Relaxed surfaces of CaVO3 (Pnma)

Miller indices refer to the conventional cell with roughly a = 5.4 Å, b = 7.6 Å, c = 5.3 Å. A slab's termination, or an adsorbate's site, needn't be the most stable one. Unless it was free, the lattice is the bulk crystal's, which may come from another functional.

A (120) slab (24 Ca, 72 O and 24 V atoms), relaxed in r2SCAN+U:
120
Lattice="10.5919 0 0 0 13.0866 0 0 0 24.1119" pbc="T T F"
O 10.451 1.014 5.725
O 5.183 0.869 5.805
O 5.565 7.641 5.872
O 0.497 7.508 5.986
Ca 10.267 12.086 6.812
V 5.21 2.026 7.006
V 10.542 2.082 6.995
O 3.166 5.278 7.005
Ca 5.425 5.558 7.038
Ca 5.647 12.052 6.989
O 8.245 5.412 7.056
Ca 0.005 5.551 7.079
V 5.168 8.63 7.141
V 10.555 8.609 7.132
O 3.718 9.547 7.121
O 9.254 9.828 7.067
O 2.077 11.874 7.139
O 7.885 12.209 7.129
O 1.065 3.468 7.345
O 6.319 3.443 7.419
O 3.665 2.6 7.747
O 8.985 2.723 7.702
O 6.436 9.677 7.698
V 2.65 4.233 8.226
O 1.231 9.425 8.177
V 7.936 4.225 8.251
V 2.577 10.788 8.324
V 8.046 10.781 8.345
O 0.258 0.908 8.404
O 5.688 0.929 8.428
O 4.957 7.446 8.406
O 10.097 7.376 8.436
Ca 2.572 0.731 8.632
Ca 7.948 0.854 8.647
Ca 7.87 7.462 8.684
Ca 2.61 7.576 8.729
O 4.199 11.849 8.863
O 1.49 5.582 9.077
O 9.567 11.748 9.105
O 6.783 5.517 9.176
O 9.503 4.944 9.366
O 4.2 5 9.391
O 6.807 11.705 9.585
O 1.573 11.733 9.701
O 8.309 9.435 9.84
Ca 5.273 2.938 9.878
O 2.297 3.112 9.928
Ca 10.552 2.933 9.978
O 7.596 3.066 10.006
O 3.132 9.531 10.002
V 10.585 6.304 10.067
V 0.007 12.808 10.099
V 5.297 12.793 10.072
V 5.331 6.222 10.153
Ca 5.379 9.829 10.22
Ca 0.071 9.823 10.253
O 3.791 0.86 10.6
O 9.08 0.873 10.635
O 1.045 7.735 10.667
O 6.317 7.738 10.655
O 6.433 0.842 11.021
O 1.139 0.944 10.956
O 3.704 7.109 10.982
O 8.956 7.086 10.957
Ca 8.066 4.977 11.368
Ca 2.669 5.054 11.368
V 2.648 2.069 11.487
V 7.937 8.603 11.463
V 7.946 2.017 11.573
V 2.685 8.561 11.573
O 4.917 11.704 11.57
O 5.811 5.335 11.704
O 0.351 5.364 11.71
O 10.301 11.816 11.738
Ca 2.648 11.863 11.675
Ca 7.907 11.92 11.681
O 4.241 3.125 11.894
O 9.45 3.109 12.036
O 6.83 9.859 12.181
O 9.426 9.353 12.344
O 1.559 9.883 12.291
O 1.659 3.101 12.551
O 4.144 9.251 12.628
O 6.842 2.962 12.743
Ca 10.509 7.377 12.877
Ca 0.065 0.871 13.008
Ca 5.176 1.039 12.951
Ca 5.253 7.267 12.961
O 2.86 0.797 13.184
O 8.381 0.819 13.194
O 2.136 7.456 13.181
V 0.106 4.071 13.26
V 5.211 4.051 13.294
O 7.621 7.44 13.25
V 5.339 10.598 13.406
V 10.559 10.625 13.352
O 3.857 5.4 13.464
O 6.318 12.275 13.724
O 9.064 5.15 13.875
O 1.042 12.041 14.082
O 8.939 11.377 14.217
O 3.749 11.382 14.26
O 10.542 2.636 14.49
O 4.719 2.948 14.469
O 6.355 5.305 14.501
V 2.594 6.248 14.492
V 7.819 6.197 14.473
Ca 2.558 9.32 14.533
O 0.177 9.35 14.522
Ca 8.309 2.761 14.621
O 1.282 5.039 14.552
O 5.94 9.648 14.645
V 2.618 12.75 14.639
V 7.837 12.798 14.581
Ca 8.2 9.243 14.675
Ca 2.319 2.776 14.819
O 3.135 7.372 15.619
O 7.765 0.861 15.788
O 8.238 7.127 15.776
O 2.571 0.76 15.888

A (120) slab with H2O added as an adsorbate (24 Ca, 2 H, 73 O and 24 V atoms), relaxed in r2SCAN+U with the first 38 atoms held:
123
Lattice="10.5919 0 0 0 13.0866 0 0 0 24.1119" pbc="T T F"
O 10.451 1.014 5.725
O 5.183 0.869 5.805
O 5.565 7.641 5.872
O 0.497 7.508 5.986
Ca 10.267 12.086 6.812
V 5.21 2.026 7.006
V 10.542 2.082 6.995
O 3.166 5.278 7.005
Ca 5.425 5.558 7.038
Ca 5.647 12.052 6.989
O 8.245 5.412 7.056
Ca 0.005 5.551 7.079
V 5.168 8.63 7.141
V 10.555 8.609 7.132
O 3.718 9.547 7.121
O 9.254 9.828 7.067
O 2.077 11.874 7.139
O 7.885 12.209 7.129
O 1.065 3.468 7.345
O 6.319 3.443 7.419
O 3.665 2.6 7.747
O 8.985 2.723 7.702
O 6.436 9.677 7.698
V 2.65 4.233 8.226
O 1.231 9.425 8.177
V 7.936 4.225 8.251
V 2.577 10.788 8.324
V 8.046 10.781 8.345
O 0.258 0.908 8.404
O 5.688 0.929 8.428
O 4.957 7.446 8.406
O 10.097 7.376 8.436
Ca 2.572 0.731 8.632
Ca 7.948 0.854 8.647
Ca 7.87 7.462 8.684
Ca 2.61 7.576 8.729
O 4.199 11.849 8.863
O 9.567 11.748 9.105
O 1.491 5.582 9.079
O 6.783 5.516 9.176
O 9.504 4.943 9.365
O 4.202 4.999 9.393
O 6.807 11.707 9.585
O 1.573 11.732 9.7
O 8.309 9.437 9.838
Ca 5.276 2.936 9.878
O 2.297 3.111 9.925
Ca 10.549 2.928 9.976
O 7.598 3.065 10.011
O 3.132 9.529 9.998
V 10.58 6.307 10.066
V 0.004 12.808 10.1
V 5.296 12.793 10.074
V 5.331 6.225 10.154
Ca 5.379 9.828 10.218
Ca 0.074 9.824 10.25
O 3.79 0.861 10.599
O 9.078 0.867 10.641
O 1.044 7.733 10.666
O 6.318 7.737 10.655
O 8.954 7.087 10.949
O 6.431 0.842 11.027
O 1.141 0.942 10.957
O 3.704 7.108 10.98
Ca 8.073 4.973 11.372
Ca 2.65 5.058 11.352
V 2.649 2.07 11.488
V 7.94 8.604 11.462
V 7.942 2.022 11.587
V 2.686 8.561 11.572
O 4.913 11.698 11.565
O 5.814 5.336 11.706
O 0.335 5.367 11.714
O 10.301 11.815 11.737
Ca 2.646 11.871 11.676
Ca 7.906 11.924 11.674
O 4.25 3.114 11.903
O 9.46 3.097 12.034
O 6.831 9.857 12.178
O 9.433 9.354 12.338
O 1.563 9.889 12.289
O 1.663 3.112 12.541
O 4.144 9.245 12.627
O 6.848 2.969 12.748
Ca 10.499 7.373 12.879
Ca 0.056 0.87 13.002
Ca 5.186 1.049 12.964
Ca 5.26 7.263 12.974
O 2.868 0.808 13.188
O 8.376 0.816 13.21
O 7.645 7.442 13.248
O 2.126 7.461 13.175
V 0.102 4.065 13.261
V 5.203 4.072 13.278
V 10.567 10.621 13.347
O 3.826 5.39 13.437
V 5.34 10.595 13.4
O 6.32 12.266 13.71
O 9.031 5.125 13.877
O 1.046 12.046 14.078
O 8.945 11.367 14.219
O 3.751 11.382 14.256
O 10.573 2.625 14.489
O 4.733 2.99 14.498
O 6.288 5.39 14.483
V 2.581 6.248 14.477
V 7.807 6.199 14.476
O 0.184 9.348 14.52
Ca 2.565 9.317 14.529
O 1.264 5.048 14.554
O 5.941 9.643 14.641
V 2.623 12.752 14.639
V 7.838 12.774 14.578
Ca 8.334 2.757 14.671
Ca 8.203 9.24 14.676
Ca 2.323 2.774 14.805
O 3.148 7.363 15.603
O 7.738 0.785 15.83
O 8.235 7.132 15.773
O 2.61 0.762 15.89
H 6.198 3.793 16.251
O 7.033 3.421 16.567
H 6.828 2.528 16.875

A (120) slab with H2O added as an adsorbate (24 Ca, 2 H, 73 O and 24 V atoms), relaxed in r2SCAN+U with the first 38 atoms held:
123
Lattice="10.5919 0 0 0 13.0866 0 0 0 24.1119" pbc="T T F"
O 10.451 1.014 5.725
O 5.183 0.869 5.805
O 5.565 7.641 5.872
O 0.497 7.508 5.986
Ca 10.267 12.086 6.812
V 5.21 2.026 7.006
V 10.542 2.082 6.995
O 3.166 5.278 7.005
Ca 5.425 5.558 7.038
Ca 5.647 12.052 6.989
O 8.245 5.412 7.056
Ca 0.005 5.551 7.079
V 5.168 8.63 7.141
V 10.555 8.609 7.132
O 3.718 9.547 7.121
O 9.254 9.828 7.067
O 2.077 11.874 7.139
O 7.885 12.209 7.129
O 1.065 3.468 7.345
O 6.319 3.443 7.419
O 3.665 2.6 7.747
O 8.985 2.723 7.702
O 6.436 9.677 7.698
V 2.65 4.233 8.226
O 1.231 9.425 8.177
V 7.936 4.225 8.251
V 2.577 10.788 8.324
V 8.046 10.781 8.345
O 0.258 0.908 8.404
O 5.688 0.929 8.428
O 4.957 7.446 8.406
O 10.097 7.376 8.436
Ca 2.572 0.731 8.632
Ca 7.948 0.854 8.647
Ca 7.87 7.462 8.684
Ca 2.61 7.576 8.729
O 4.199 11.849 8.863
O 9.567 11.748 9.105
O 1.49 5.583 9.079
O 6.783 5.518 9.176
O 9.503 4.946 9.368
O 4.2 5 9.389
O 6.809 11.708 9.583
O 1.575 11.729 9.704
O 8.304 9.437 9.846
Ca 5.273 2.936 9.878
O 2.297 3.11 9.921
Ca 10.55 2.93 9.973
O 7.594 3.066 10.003
O 3.136 9.528 10.009
V 10.586 6.306 10.07
V 0.008 12.805 10.1
V 5.299 12.794 10.068
V 5.328 6.222 10.151
Ca 5.384 9.828 10.221
Ca 0.072 9.821 10.256
O 3.787 0.853 10.605
O 9.079 0.87 10.635
O 1.047 7.734 10.675
O 6.317 7.737 10.655
O 6.431 0.844 11.02
O 1.135 0.944 10.952
O 3.704 7.104 10.991
O 8.955 7.087 10.957
Ca 2.664 5.049 11.358
Ca 8.062 4.977 11.364
V 2.642 2.068 11.485
V 7.935 8.594 11.465
V 7.945 2.017 11.572
V 2.693 8.57 11.588
O 4.925 11.7 11.559
O 5.805 5.328 11.698
O 0.349 5.372 11.715
O 10.302 11.812 11.74
Ca 2.656 11.86 11.683
Ca 7.906 11.921 11.679
O 4.239 3.115 11.892
O 9.448 3.114 12.027
O 6.832 9.855 12.203
O 1.559 9.877 12.294
O 9.423 9.347 12.351
O 1.649 3.109 12.537
O 4.161 9.251 12.634
O 6.842 2.962 12.743
Ca 5.161 1.031 12.946
Ca 10.532 7.386 12.881
Ca 0.071 0.867 13.008
Ca 5.229 7.24 12.951
O 2.832 0.817 13.186
O 8.392 0.827 13.195
O 7.597 7.432 13.24
O 2.158 7.464 13.211
V 5.208 4.039 13.292
V 0.095 4.068 13.252
V 5.343 10.617 13.394
V 10.56 10.62 13.358
O 3.839 5.37 13.456
O 6.338 12.29 13.692
O 9.048 5.144 13.876
O 1.037 12.037 14.096
O 3.756 11.429 14.166
O 8.943 11.379 14.22
O 10.54 2.635 14.483
O 4.722 2.934 14.467
O 1.265 5.034 14.548
O 6.336 5.308 14.498
V 2.588 6.22 14.493
V 7.803 6.196 14.464
O 0.173 9.344 14.522
Ca 8.306 2.76 14.624
Ca 8.185 9.248 14.644
Ca 2.564 9.336 14.592
V 2.61 12.757 14.638
V 7.846 12.802 14.575
O 5.93 9.738 14.716
Ca 2.32 2.772 14.804
O 3.173 7.267 15.672
O 7.758 0.86 15.786
O 8.217 7.133 15.766
O 2.588 0.768 15.885
H 4.623 9.941 16.336
O 3.738 9.716 16.662
H 3.783 8.76 16.836

A (120) slab with H2O added as an adsorbate (24 Ca, 2 H, 73 O and 24 V atoms), relaxed in r2SCAN+U with the first 38 atoms held:
123
Lattice="10.5919 0 0 0 13.0866 0 0 0 24.1119" pbc="T T F"
O 10.451 1.014 5.725
O 5.183 0.869 5.805
O 5.565 7.641 5.872
O 0.497 7.508 5.986
Ca 10.267 12.086 6.812
V 5.21 2.026 7.006
V 10.542 2.082 6.995
O 3.166 5.278 7.005
Ca 5.425 5.558 7.038
Ca 5.647 12.052 6.989
O 8.245 5.412 7.056
Ca 0.005 5.551 7.079
V 5.168 8.63 7.141
V 10.555 8.609 7.132
O 3.718 9.547 7.121
O 9.254 9.828 7.067
O 2.077 11.874 7.139
O 7.885 12.209 7.129
O 1.065 3.468 7.345
O 6.319 3.443 7.419
O 3.665 2.6 7.747
O 8.985 2.723 7.702
O 6.436 9.677 7.698
V 2.65 4.233 8.226
O 1.231 9.425 8.177
V 7.936 4.225 8.251
V 2.577 10.788 8.324
V 8.046 10.781 8.345
O 0.258 0.908 8.404
O 5.688 0.929 8.428
O 4.957 7.446 8.406
O 10.097 7.376 8.436
Ca 2.572 0.731 8.632
Ca 7.948 0.854 8.647
Ca 7.87 7.462 8.684
Ca 2.61 7.576 8.729
O 4.199 11.849 8.863
O 9.567 11.748 9.105
O 1.489 5.584 9.073
O 6.784 5.516 9.179
O 9.499 4.943 9.353
O 4.202 4.999 9.396
O 6.805 11.706 9.584
O 1.576 11.732 9.704
Ca 5.271 2.93 9.871
O 2.293 3.116 9.934
O 8.319 9.439 9.853
Ca 10.554 2.937 9.967
O 7.598 3.063 10.001
O 3.132 9.527 9.998
V 10.578 6.306 10.062
V 0.005 12.801 10.104
V 5.293 12.797 10.07
V 5.33 6.228 10.151
Ca 5.381 9.832 10.234
Ca 0.074 9.814 10.265
O 3.786 0.864 10.597
O 9.077 0.859 10.634
O 6.32 7.739 10.649
O 1.05 7.725 10.682
O 6.432 0.846 11.019
O 1.134 0.942 10.967
O 3.711 7.108 10.977
O 8.952 7.082 10.953
Ca 8.07 4.97 11.363
Ca 2.646 5.064 11.361
V 2.641 2.073 11.498
V 7.949 8.587 11.47
V 7.95 2.013 11.564
V 2.688 8.569 11.575
O 4.924 11.716 11.574
O 0.322 5.346 11.673
O 5.814 5.336 11.715
O 10.288 11.796 11.735
Ca 2.652 11.872 11.68
Ca 7.902 11.925 11.675
O 4.251 3.114 11.891
O 9.465 3.085 12.025
O 6.849 9.858 12.196
O 1.565 9.887 12.292
O 9.436 9.301 12.394
O 1.665 3.118 12.569
O 4.159 9.276 12.601
O 6.853 2.973 12.732
Ca 5.214 7.269 12.945
Ca 10.58 7.318 12.927
Ca 0.067 0.889 13.016
Ca 5.184 1.035 12.954
O 2.873 0.807 13.179
O 8.384 0.822 13.201
V 0.081 4.081 13.243
V 5.216 4.051 13.249
O 7.565 7.413 13.232
O 2.205 7.472 13.199
O 3.833 5.372 13.44
V 5.348 10.605 13.405
V 10.574 10.619 13.362
O 6.333 12.272 13.726
O 8.971 5.097 13.834
O 1.05 12.06 14.064
O 8.952 11.374 14.23
O 3.755 11.398 14.258
O 1.128 5.235 14.404
O 10.548 2.673 14.509
O 4.766 2.964 14.47
V 2.624 6.223 14.527
V 7.775 6.185 14.458
Ca 2.586 9.325 14.535
O 0.222 9.37 14.544
Ca 8.306 2.754 14.616
O 6.285 5.332 14.57
Ca 8.188 9.236 14.613
V 2.622 12.768 14.634
V 7.852 12.793 14.586
O 5.924 9.645 14.651
Ca 2.312 2.819 14.869
O 3.13 7.392 15.648
O 8.265 7.116 15.736
O 7.775 0.855 15.796
O 2.57 0.78 15.885
H 4.325 4.541 15.9
O 3.396 4.682 16.155
H 3.397 5.354 16.849

A (120) slab with NH3 added as an adsorbate (24 Ca, 3 H, 1 N, 72 O and 24 V atoms), relaxed in r2SCAN+U with the first 38 atoms held:
124
Lattice="10.5919 0 0 0 13.0866 0 0 0 24.1119" pbc="T T F"
O 10.451 1.014 5.725
O 5.183 0.869 5.805
O 5.565 7.641 5.872
O 0.497 7.508 5.986
Ca 10.267 12.086 6.812
V 5.21 2.026 7.006
V 10.542 2.082 6.995
O 3.166 5.278 7.005
Ca 5.425 5.558 7.038
Ca 5.647 12.052 6.989
O 8.245 5.412 7.056
Ca 0.005 5.551 7.079
V 5.168 8.63 7.141
V 10.555 8.609 7.132
O 3.718 9.547 7.121
O 9.254 9.828 7.067
O 2.077 11.874 7.139
O 7.885 12.209 7.129
O 1.065 3.468 7.345
O 6.319 3.443 7.419
O 3.665 2.6 7.747
O 8.985 2.723 7.702
O 6.436 9.677 7.698
V 2.65 4.233 8.226
O 1.231 9.425 8.177
V 7.936 4.225 8.251
V 2.577 10.788 8.324
V 8.046 10.781 8.345
O 0.258 0.908 8.404
O 5.688 0.929 8.428
O 4.957 7.446 8.406
O 10.097 7.376 8.436
Ca 2.572 0.731 8.632
Ca 7.948 0.854 8.647
Ca 7.87 7.462 8.684
Ca 2.61 7.576 8.729
O 4.199 11.849 8.863
O 9.567 11.748 9.105
O 1.491 5.582 9.079
O 6.783 5.517 9.176
O 9.503 4.944 9.364
O 4.201 4.999 9.391
O 6.807 11.707 9.586
O 1.573 11.731 9.701
O 8.308 9.436 9.839
Ca 5.277 2.937 9.879
O 2.296 3.109 9.925
Ca 10.548 2.927 9.972
O 7.598 3.065 10.009
O 3.133 9.529 10.001
V 10.582 6.305 10.066
V 0.003 12.807 10.101
V 5.296 12.793 10.074
V 5.33 6.224 10.152
Ca 0.073 9.823 10.25
Ca 5.38 9.829 10.222
O 3.788 0.858 10.601
O 9.075 0.865 10.642
O 1.045 7.735 10.666
O 6.318 7.738 10.658
O 6.429 0.844 11.026
O 1.139 0.941 10.96
O 3.704 7.107 10.982
O 8.954 7.086 10.953
Ca 8.07 4.971 11.368
Ca 2.657 5.054 11.354
V 2.647 2.068 11.485
V 7.94 8.606 11.462
V 7.943 2.023 11.588
V 2.687 8.561 11.571
O 4.914 11.702 11.571
O 5.808 5.333 11.701
O 0.343 5.366 11.71
O 10.299 11.813 11.739
Ca 2.646 11.869 11.675
Ca 7.903 11.927 11.679
O 4.246 3.114 11.901
O 9.464 3.097 12.026
O 6.833 9.861 12.182
O 9.433 9.352 12.34
O 1.563 9.886 12.292
O 1.661 3.108 12.544
O 4.146 9.246 12.63
O 6.852 2.973 12.745
Ca 10.506 7.373 12.873
Ca 0.048 0.873 13.004
Ca 5.186 1.047 12.96
Ca 5.255 7.257 12.968
O 2.868 0.806 13.191
O 8.369 0.814 13.206
O 2.133 7.458 13.177
V 0.096 4.063 13.255
V 5.204 4.063 13.282
O 7.641 7.454 13.254
V 10.563 10.62 13.348
O 3.824 5.38 13.448
V 5.342 10.596 13.408
O 6.313 12.27 13.729
O 9.03 5.134 13.848
O 1.044 12.044 14.078
O 8.943 11.365 14.219
O 3.747 11.378 14.265
O 10.563 2.631 14.489
O 4.749 2.967 14.488
O 6.29 5.393 14.465
V 2.578 6.244 14.483
V 7.806 6.195 14.46
O 0.18 9.345 14.523
Ca 2.562 9.314 14.527
O 1.257 5.05 14.556
O 5.944 9.644 14.648
V 2.619 12.751 14.639
V 7.841 12.78 14.585
Ca 8.32 2.764 14.702
Ca 8.206 9.236 14.677
Ca 2.33 2.772 14.79
O 3.137 7.357 15.616
O 7.778 0.793 15.834
O 8.229 7.098 15.787
O 2.583 0.762 15.891
H 6.578 4.152 16.65
N 7.536 3.858 16.819
H 8.004 4.648 17.251
H 7.5 3.11 17.505

A (120) slab with NH3 added as an adsorbate (24 Ca, 3 H, 1 N, 72 O and 24 V atoms), relaxed in r2SCAN+U with the first 38 atoms held:
124
Lattice="10.5919 0 0 0 13.0866 0 0 0 24.1119" pbc="T T F"
O 10.451 1.014 5.725
O 5.183 0.869 5.805
O 5.565 7.641 5.872
O 0.497 7.508 5.986
Ca 10.267 12.086 6.812
V 5.21 2.026 7.006
V 10.542 2.082 6.995
O 3.166 5.278 7.005
Ca 5.425 5.558 7.038
Ca 5.647 12.052 6.989
O 8.245 5.412 7.056
Ca 0.005 5.551 7.079
V 5.168 8.63 7.141
V 10.555 8.609 7.132
O 3.718 9.547 7.121
O 9.254 9.828 7.067
O 2.077 11.874 7.139
O 7.885 12.209 7.129
O 1.065 3.468 7.345
O 6.319 3.443 7.419
O 3.665 2.6 7.747
O 8.985 2.723 7.702
O 6.436 9.677 7.698
V 2.65 4.233 8.226
O 1.231 9.425 8.177
V 7.936 4.225 8.251
V 2.577 10.788 8.324
V 8.046 10.781 8.345
O 0.258 0.908 8.404
O 5.688 0.929 8.428
O 4.957 7.446 8.406
O 10.097 7.376 8.436
Ca 2.572 0.731 8.632
Ca 7.948 0.854 8.647
Ca 7.87 7.462 8.684
Ca 2.61 7.576 8.729
O 4.199 11.849 8.863
O 9.567 11.748 9.105
O 1.489 5.581 9.079
O 6.783 5.517 9.176
O 9.501 4.943 9.368
O 4.201 5 9.392
O 6.807 11.705 9.586
O 1.575 11.736 9.696
O 8.298 9.432 9.836
Ca 5.271 2.937 9.879
O 2.299 3.113 9.927
Ca 10.552 2.934 9.981
O 7.594 3.065 10.008
O 3.129 9.533 10.001
V 10.582 6.305 10.07
V 0.009 12.811 10.096
V 5.297 12.79 10.074
V 5.333 6.221 10.157
Ca 0.074 9.824 10.24
Ca 5.379 9.825 10.222
O 3.791 0.859 10.603
O 9.079 0.87 10.636
O 1.042 7.732 10.663
O 6.314 7.732 10.67
O 1.138 0.95 10.95
O 6.433 0.84 11.025
O 3.701 7.106 10.979
O 8.95 7.083 10.961
Ca 8.07 4.972 11.372
Ca 2.664 5.055 11.369
V 2.647 2.07 11.484
V 7.943 8.613 11.471
V 7.943 2.015 11.574
V 2.683 8.552 11.57
O 4.914 11.703 11.574
O 5.814 5.333 11.704
O 0.343 5.362 11.714
O 10.321 11.827 11.732
Ca 2.645 11.855 11.671
Ca 7.924 11.907 11.677
O 4.241 3.123 11.897
O 9.45 3.103 12.04
O 6.825 9.859 12.173
O 9.449 9.374 12.287
O 1.56 9.877 12.293
O 1.659 3.101 12.548
O 4.142 9.242 12.622
O 6.842 2.96 12.748
Ca 5.17 1.036 12.95
Ca 10.488 7.386 12.875
Ca 0.066 0.861 13.003
Ca 5.283 7.275 12.966
O 2.849 0.791 13.187
O 8.376 0.815 13.198
O 2.122 7.446 13.176
V 0.107 4.066 13.264
V 5.211 4.056 13.293
O 7.67 7.471 13.298
V 10.546 10.61 13.338
V 5.336 10.587 13.405
O 3.861 5.407 13.461
O 6.302 12.269 13.75
O 9.064 5.14 13.889
O 1.034 12.024 14.096
O 8.932 11.372 14.161
O 3.74 11.369 14.263
O 10.547 2.625 14.491
O 4.722 2.952 14.473
O 6.353 5.321 14.483
V 2.59 6.246 14.49
V 7.828 6.196 14.491
O 0.152 9.332 14.517
Ca 2.539 9.315 14.512
Ca 8.317 2.741 14.62
O 1.291 5.024 14.56
O 5.919 9.619 14.636
V 2.609 12.738 14.638
V 7.838 12.78 14.572
Ca 2.323 2.761 14.808
Ca 8.216 9.259 14.836
O 3.114 7.376 15.623
O 7.807 0.82 15.808
O 8.226 7.054 15.849
O 2.574 0.744 15.895
N 7.884 10.027 17.19
H 6.9 10.246 17.307
H 8.407 10.8 17.587
H 8.067 9.214 17.77

A (120) slab with NH3 added as an adsorbate (24 Ca, 3 H, 1 N, 72 O and 24 V atoms), relaxed in r2SCAN+U with the first 38 atoms held:
124
Lattice="10.5919 0 0 0 13.0866 0 0 0 24.1119" pbc="T T F"
O 10.451 1.014 5.725
O 5.183 0.869 5.805
O 5.565 7.641 5.872
O 0.497 7.508 5.986
Ca 10.267 12.086 6.812
V 5.21 2.026 7.006
V 10.542 2.082 6.995
O 3.166 5.278 7.005
Ca 5.425 5.558 7.038
Ca 5.647 12.052 6.989
O 8.245 5.412 7.056
Ca 0.005 5.551 7.079
V 5.168 8.63 7.141
V 10.555 8.609 7.132
O 3.718 9.547 7.121
O 9.254 9.828 7.067
O 2.077 11.874 7.139
O 7.885 12.209 7.129
O 1.065 3.468 7.345
O 6.319 3.443 7.419
O 3.665 2.6 7.747
O 8.985 2.723 7.702
O 6.436 9.677 7.698
V 2.65 4.233 8.226
O 1.231 9.425 8.177
V 7.936 4.225 8.251
V 2.577 10.788 8.324
V 8.046 10.781 8.345
O 0.258 0.908 8.404
O 5.688 0.929 8.428
O 4.957 7.446 8.406
O 10.097 7.376 8.436
Ca 2.572 0.731 8.632
Ca 7.948 0.854 8.647
Ca 7.87 7.462 8.684
Ca 2.61 7.576 8.729
O 4.199 11.849 8.863
O 9.567 11.748 9.105
O 1.489 5.586 9.072
O 6.786 5.516 9.186
O 9.501 4.947 9.358
O 4.203 5.001 9.393
O 6.806 11.705 9.584
O 1.577 11.727 9.704
Ca 5.268 2.931 9.875
O 2.296 3.118 9.931
O 8.316 9.439 9.855
Ca 10.557 2.935 9.96
O 7.598 3.062 9.991
O 3.141 9.521 9.997
V 10.583 6.304 10.064
V 0.006 12.803 10.104
V 5.294 12.798 10.067
V 5.326 6.23 10.155
Ca 5.387 9.836 10.234
Ca 0.068 9.817 10.264
O 3.792 0.869 10.59
O 9.08 0.86 10.632
O 6.321 7.742 10.648
O 1.05 7.737 10.677
O 6.438 0.845 11.014
O 1.138 0.94 10.961
O 3.709 7.103 10.988
O 8.955 7.085 10.963
Ca 8.051 4.974 11.358
Ca 2.662 5.051 11.364
V 2.643 2.072 11.5
V 7.941 8.59 11.472
V 7.951 2.018 11.559
V 2.688 8.581 11.569
O 4.921 11.719 11.575
O 5.791 5.344 11.723
O 0.345 5.361 11.68
O 10.294 11.799 11.739
Ca 2.648 11.881 11.683
Ca 7.906 11.929 11.675
O 4.243 3.12 11.896
O 9.469 3.094 12.008
O 6.845 9.866 12.197
O 1.57 9.89 12.294
O 9.43 9.313 12.399
O 1.655 3.11 12.564
O 4.158 9.271 12.61
O 6.864 2.985 12.71
Ca 5.185 1.02 12.943
Ca 10.559 7.338 12.906
Ca 0.074 0.906 13.02
Ca 5.192 7.249 12.964
O 2.877 0.798 13.159
O 8.386 0.83 13.2
V 0.072 4.078 13.234
O 7.547 7.424 13.23
O 2.196 7.475 13.194
V 5.215 4.035 13.281
V 5.344 10.609 13.407
V 10.573 10.63 13.368
O 3.808 5.321 13.516
O 6.339 12.271 13.727
O 8.981 5.12 13.808
O 1.048 12.074 14.075
O 8.956 11.38 14.238
O 3.752 11.408 14.26
O 1.124 5.205 14.445
V 7.778 6.191 14.448
O 10.528 2.686 14.503
O 4.818 2.89 14.454
V 2.569 6.242 14.509
Ca 2.593 9.33 14.542
O 0.231 9.376 14.543
Ca 8.288 2.764 14.615
O 6.302 5.311 14.557
Ca 8.18 9.243 14.611
V 2.623 12.789 14.633
V 7.856 12.801 14.586
O 5.917 9.652 14.657
Ca 2.353 2.888 14.862
O 8.272 7.121 15.727
O 3.11 7.354 15.662
O 7.775 0.861 15.798
O 2.586 0.817 15.871
H 4.408 4.533 16.273
N 3.463 4.412 16.631
H 3.205 5.301 17.05
H 3.541 3.745 17.393
